Relaxed surfaces of Ba3PO4N (P21/c)

Miller indices refer to the conventional cell with roughly a = 7.3 Å, b = 7.3 Å, c = 11.2 Å, beta = 90.2°. A slab's termination, or an adsorbate's site, needn't be the most stable one. Unless it was free, the lattice is the bulk crystal's, which may come from another functional.

A (110) slab (24 Ba, 8 N, 32 O and 8 P atoms), relaxed in r2SCAN:
72
Lattice="10.4837 0 0 0.0217 11.0643 0 0 0 27.6043" pbc="T T F"
Ba 8.095 2.734 8.141
O 5.302 2.303 8.602
O 0.08 3.154 8.582
Ba 5.536 0.026 8.983
Ba 0.152 5.521 9.111
Ba 2.738 2.646 9.24
O 3.062 10.576 9.74
N 7.892 0.955 9.899
O 8.111 4.642 9.945
O 2.537 6.543 9.986
O 4.031 4.684 10.95
P 2.683 5.458 11.122
P 2.982 0.008 11.224
P 7.923 0.068 11.218
Ba 10.065 2.457 11.206
Ba 6.077 3.05 11.185
N 1.479 4.423 11.152
N 9.38 6.572 11.242
Ba 4.847 7.942 11.24
Ba 0.811 8.58 11.205
O 6.797 10.035 11.249
O 1.727 0.96 11.343
O 4.201 1.04 11.339
P 8.198 5.524 11.27
O 9.294 10.398 11.528
O 6.793 6.144 11.555
N 3.028 9.919 12.3
O 8.363 4.413 12.403
O 2.841 6.327 12.438
O 7.671 0.996 12.474
Ba 8.127 8.313 13.042
Ba 2.86 2.823 13.187
Ba 0.22 5.5 13.48
Ba 5.351 11.021 13.627
O 0.344 8.223 13.707
O 5.49 8.268 13.678
O 0.265 2.744 13.926
O 5.412 2.789 13.897
Ba 0.426 11.055 13.977
Ba 5.535 5.512 14.125
Ba 2.896 8.189 14.417
Ba 8.112 2.699 14.562
O 8.568 10.016 15.131
O 2.914 4.685 15.166
O 7.876 6.599 15.201
N 2.727 1.093 15.305
O 9.446 4.867 16.049
O 6.944 0.614 16.076
P 8.041 5.488 16.334
O 1.554 9.972 16.266
O 4.028 10.052 16.261
O 9.442 0.977 16.356
Ba 4.945 2.432 16.399
Ba 0.908 3.07 16.364
N 6.859 4.44 16.363
Ba 10.162 7.962 16.42
Ba 6.174 8.555 16.399
P 8.316 10.944 16.386
P 2.773 11.004 16.38
P 3.072 5.554 16.482
N 4.276 6.589 16.452
O 1.724 6.328 16.654
O 3.218 4.469 17.618
O 8.128 6.37 17.659
N 8.347 10.057 17.705
O 2.693 0.436 17.865
Ba 3.018 8.366 18.365
Ba 5.604 5.491 18.493
Ba 0.219 10.986 18.622
O 5.675 7.858 19.022
O 0.453 8.709 19.003
Ba 8.144 8.278 19.463

A (001) slab (12 Ba, 4 N, 16 O and 4 P atoms), relaxed in r2SCAN with the first 12 atoms held:
36
Lattice="7.3432 0 0 0 7.4823 0 0 0 26.7136" pbc="T T F"
O 2.907 4.862 11.421
O 4.657 0.913 11.608
N 0.961 6.58 11.622
Ba 4.129 3.274 13.242
O 1.82 1.927 13.281
Ba 0.431 4.222 13.273
Ba 6.865 0.481 13.44
O 5.477 5.668 13.432
Ba 3.168 7.015 13.472
N 6.335 2.839 15.092
O 2.64 4.654 15.105
O 4.39 1.121 15.293
O 5.439 4.936 8.032
Ba 6.914 3.175 8.193
Ba 3.26 4.372 8.201
O 4.28 2.488 9.647
O 2.625 6.499 9.557
N 6.538 1.129 9.715
O 0.997 4.592 9.835
Ba 5.755 6.076 10.442
P 5.417 1.849 10.551
P 1.829 5.689 10.647
Ba 1.816 1.48 10.676
O 6.026 3.022 11.421
O 1.27 6.763 15.293
Ba 5.481 5.221 16.038
P 5.468 1.948 16.067
P 1.88 5.59 16.163
Ba 1.541 2.335 16.272
O 6.3 0.851 16.879
N 0.759 4.87 16.998
O 3.016 6.229 17.066
O 4.672 2.758 17.157
Ba 4.037 0.631 18.512
Ba 0.383 6.916 18.521
O 1.858 1.195 18.682
